Relaxed point defects in CuGaSeS (I212121)

Each is one defect in a periodic cell, named by the atoms that it adds and removes. Nearby atoms may have rearranged, and its site needn't be the most stable one. Unless it was free, the lattice is the bulk crystal's, which may come from another functional.

Bi in place of one Se atom (BiCu12Ga12S12Se11, charge -1), loosely relaxed in r2SCAN:
48
Lattice="-2.7183 -8.215 -5.4107 2.7183 -8.215 5.4107 -10.8731 0 0" pbc="T T T"
Cu -2.697 -6.84 -4.225
Ga -10.876 -9.601 -4.108
Ga -5.439 -9.578 -4.103
Se -6.813 -10.976 -2.71
Se -1.467 -10.971 -2.696
Bi -9.18 -8.208 -2.716
Se -4.031 -8.212 -2.714
Se -6.796 -5.455 -2.745
Se -1.479 -5.46 -2.658
Ga -10.884 -12.293 -1.338
Ga -5.419 -12.329 -1.326
Ga -10.893 -6.862 -1.295
Ga -5.43 -6.839 -1.32
Cu -2.738 -9.573 -1.182
Cu -8.195 -4.159 -1.237
Cu -2.768 -4.071 -1.169
Cu -8.02 -9.716 -1.01
S -6.822 -2.778 -0.073
S -1.338 -13.654 -0.009
S -6.813 -13.637 -0.046
S -9.52 -11.023 0.043
S -4.078 -10.993 0.003
S -1.435 -8.175 0.042
S -9.542 -5.458 0.044
S -4.091 -5.506 0.012
S -1.372 -2.702 -0.007
S -9.571 -0.066 -0.032
S -6.736 -8.159 0.059
Cu -5.278 -14.919 0.986
Cu -5.421 -9.613 1.213
Cu -0.001 -9.551 1.156
Cu -5.442 -4.079 1.174
Cu -0.044 -4.087 1.208
Ga -8.195 -12.385 1.348
Ga -2.673 -12.298 1.308
Ga -8.158 -6.797 1.295
Ga -2.775 -6.87 1.352
Se -6.774 -10.984 2.689
Se -1.294 -10.916 2.694
Se 1.314 -8.198 2.656
Se -1.323 -5.502 2.701
Se -6.745 -5.45 2.705
Se -4.176 -8.226 2.756
Ga -8.181 -9.584 4.055
Ga -2.744 -9.611 4.102
Cu -5.499 -6.836 4.243
Cu 0.037 -6.817 4.193
S -1.295 -8.267 5.326

Bi in place of one Se atom (BiCu12Ga12S12Se11, charge +1), loosely relaxed in r2SCAN:
48
Lattice="-2.7183 -8.215 -5.4107 2.7183 -8.215 5.4107 -10.8731 0 0" pbc="T T T"
Ga -10.867 -9.578 -4.17
Cu -2.726 -6.835 -4.233
Ga -5.426 -9.621 -4.076
Se -6.84 -11.031 -2.711
Se -1.427 -10.91 -2.696
Bi -9.101 -8.247 -2.697
Se -4.044 -8.213 -2.715
Se -6.843 -5.457 -2.715
Se -1.46 -5.481 -2.684
Ga -5.419 -12.376 -1.309
Ga -10.904 -12.296 -1.338
Ga -10.877 -6.839 -1.288
Ga -5.419 -6.832 -1.317
Cu -2.748 -9.577 -1.192
Cu -8.233 -4.156 -1.209
Cu -2.748 -4.093 -1.187
Cu -7.85 -9.781 -0.916
S -6.837 -2.788 -0.077
S -4.048 -0.128 -0.082
S -6.819 -13.712 0.011
S -1.37 -13.657 -0.013
S -9.529 -10.968 0.014
S -4.106 -10.982 -0.011
S -1.408 -8.189 0.014
S -4.088 -5.493 -0.002
S -1.377 -2.724 0.004
S -6.763 -8.105 0.086
S -9.571 -5.446 0.073
Cu -5.125 -14.908 0.931
Cu -5.479 -9.604 1.194
Cu -0.042 -9.571 1.196
Cu -5.485 -4.116 1.161
Ga -2.711 -12.295 1.278
Ga -2.748 -6.853 1.312
Cu -0.027 -4.05 1.257
Ga -8.191 -12.355 1.356
Ga -8.221 -6.784 1.356
Se -6.774 -10.971 2.704
Se -1.317 -10.963 2.684
Se -4.171 -8.212 2.704
Se 1.275 -8.224 2.705
Se -6.763 -5.454 2.72
Se -1.309 -5.503 2.704
Ga -2.791 -9.65 4.043
Ga -8.189 -9.591 4.092
Cu -5.492 -6.846 4.217
Cu -0.024 -6.85 4.228
S -6.85 -8.255 5.382

Bi in place of one Se atom (BiCu12Ga12S12Se11, atomic moments summing to 0.8 μB), loosely relaxed in r2SCAN:
48
Lattice="-2.7183 -8.215 -5.4107 2.7183 -8.215 5.4107 -10.8731 0 0" pbc="T T T"
Cu -2.713 -6.83 -4.229
Ga -10.884 -9.584 -4.149
Ga -5.426 -9.588 -4.098
Se -6.824 -10.996 -2.721
Se -1.446 -10.931 -2.697
Bi -9.151 -8.22 -2.702
Se -4.039 -8.205 -2.713
Se -1.468 -5.466 -2.674
Se -6.81 -5.436 -2.728
Ga -10.896 -12.287 -1.342
Ga -5.423 -12.346 -1.317
Ga -10.901 -6.84 -1.274
Ga -5.423 -6.825 -1.321
Cu -2.749 -9.572 -1.186
Cu -8.218 -4.148 -1.218
Cu -2.76 -4.077 -1.181
Cu -7.909 -9.757 -0.956
S -6.832 -2.772 -0.075
S -6.821 -13.669 -0.013
S -1.352 -13.65 -0.015
S -9.526 -10.988 0.027
S -4.095 -10.986 -0.003
S -1.431 -8.176 0.031
S -4.09 -5.491 0.003
S -1.376 -2.711 -0.005
S -6.745 -8.122 0.073
S -9.555 -5.449 0.063
Cu -5.186 -14.896 0.953
Cu -5.443 -9.603 1.207
Cu -0.024 -9.552 1.172
Cu -5.465 -4.089 1.16
Cu -0.033 -4.058 1.23
Ga -2.684 -12.289 1.289
Ga -2.765 -6.85 1.333
Ga -8.184 -6.785 1.332
Ga -8.196 -12.361 1.354
Se -6.777 -10.969 2.697
Se -1.304 -10.931 2.689
Se -4.175 -8.209 2.73
Se 1.296 -8.207 2.676
Se -1.319 -5.49 2.7
Se -6.752 -5.441 2.712
Ga -8.19 -9.581 4.075
Ga -2.769 -9.623 4.068
Cu -5.502 -6.834 4.23
Cu 0.011 -6.822 4.2
S -1.31 -8.299 5.322
S -6.856 -8.258 5.378
